Relaxed point defects in Ca2GeO4 (Pnma)

Each is one defect in a periodic cell, named by the atoms that it adds and removes. Nearby atoms may have rearranged, and its site needn't be the most stable one. Unless it was free, the lattice is the bulk crystal's, which may come from another functional.

One O vacancy (Ca32Ge16O63), relaxed in r2SCAN:
111
Lattice="0 -6.7777 -10.4763 0 0 -20.9525 11.3877 13.5553 10.4763" pbc="T T T"
O 0.504 -5.083 -27.67
Ca 3.183 -1.684 -26.224
O 1.863 -3.093 -24.704
Ge 1.101 -1.69 -23.928
Ca 5.664 0.026 -23.502
O 0.533 -5.083 -22.452
O 1.059 -1.694 -22.184
O 3.854 0.308 -22.054
O 6.231 1.694 -22.052
Ge 4.624 1.694 -21.105
Ca 3.196 -1.665 -21.001
Ca 0.009 -3.389 -20.943
O 7.561 3.694 -19.8
O 1.874 -3.083 -19.456
O 1.86 -0.283 -19.45
Ge 1.099 -1.692 -18.689
Ca 2.419 1.694 -18.346
Ca 5.751 3.445 -18.301
Ca 8.891 5.089 -18.281
O 0.527 -5.083 -17.216
O 9.511 7.074 -17.184
O 6.751 5.095 -17.076
O 1.056 -1.688 -16.944
O 3.844 0.304 -16.913
O 6.224 1.694 -16.88
O 3.844 3.085 -16.913
Ge 4.604 1.694 -16.116
Ca 0.012 -3.396 -15.7
Ca 3.183 -1.705 -15.748
Ca 11.368 6.77 -15.693
Ge 6.781 5.1 -15.325
O 7.546 3.684 -14.581
O 5.159 5.091 -14.593
O 7.561 6.484 -14.559
O 10.328 8.472 -14.461
O 4.638 1.694 -14.375
O 1.873 -3.093 -14.218
O 1.863 -0.296 -14.227
Ge 1.101 -1.699 -13.452
Ca 5.687 -0.004 -13.095
Ca 2.506 1.694 -13.135
Ca 5.687 3.393 -13.095
Ca 8.875 5.086 -13.044
Ge 10.298 8.472 -12.717
O 0.521 -5.083 -11.971
O 9.534 7.071 -11.951
O 9.534 9.873 -11.951
O 6.753 5.07 -11.843
O 1.059 -1.695 -11.708
O 3.828 0.296 -11.611
O 6.216 1.694 -11.592
O 3.828 3.093 -11.611
Ge 4.596 1.694 -10.842
Ca 3.196 -1.724 -10.525
Ca 0.009 0 -10.467
Ca 8.193 8.472 -10.449
Ge 6.792 5.075 -10.102
O 7.561 3.68 -9.33
O 5.175 5.084 -9.341
O 7.561 6.473 -9.324
O 10.337 8.472 -9.23
O 4.638 1.694 -9.097
O 1.86 -3.106 -8.973
O 1.874 -0.305 -8.98
O 10.867 11.864 -8.961
Ge 1.099 -1.697 -8.213
Ca 2.511 1.694 -7.894
Ca 5.694 0.014 -7.849
Ca 5.694 3.375 -7.849
Ca 8.891 5.077 -7.805
Ca 5.751 6.721 -7.825
Ge 10.294 8.472 -7.486
O 9.523 7.075 -6.715
O 9.523 9.869 -6.715
O 6.751 5.071 -6.6
O 1.056 -1.701 -6.468
O 3.83 0.298 -6.368
O 3.83 3.091 -6.368
O 6.216 1.694 -6.338
Ge 4.594 1.694 -5.588
Ca 0.012 0.007 -5.224
Ca 8.208 8.472 -5.188
Ge 6.781 5.067 -4.849
O 7.561 3.682 -4.083
O 5.159 5.076 -4.116
O 7.546 6.482 -4.105
O 10.323 8.472 -3.992
O 4.634 1.694 -3.85
O 1.873 -0.296 -3.742
O 10.864 11.853 -3.718
Ca 2.56 1.694 -2.573
Ca 8.875 5.081 -2.568
Ca 5.664 3.363 -2.55
Ge 10.293 8.472 -2.248
O 9.522 7.075 -1.479
O 9.522 9.869 -1.479
O 6.753 5.097 -1.367
O 3.854 3.081 -1.101
Ca 11.385 6.776 0.002
Ca 8.2 8.472 0.04
Ca 11.385 10.168 0.002
Ge 6.792 5.091 0.374
O 5.175 5.083 1.135
O 7.561 6.486 1.146
O 10.333 8.472 1.256
O 10.867 11.858 1.515
Ge 10.272 8.472 2.999
O 9.511 9.871 3.768
Ca 8.187 8.472 5.31
Ca 11.368 10.174 5.26
O 10.864 11.869 6.758
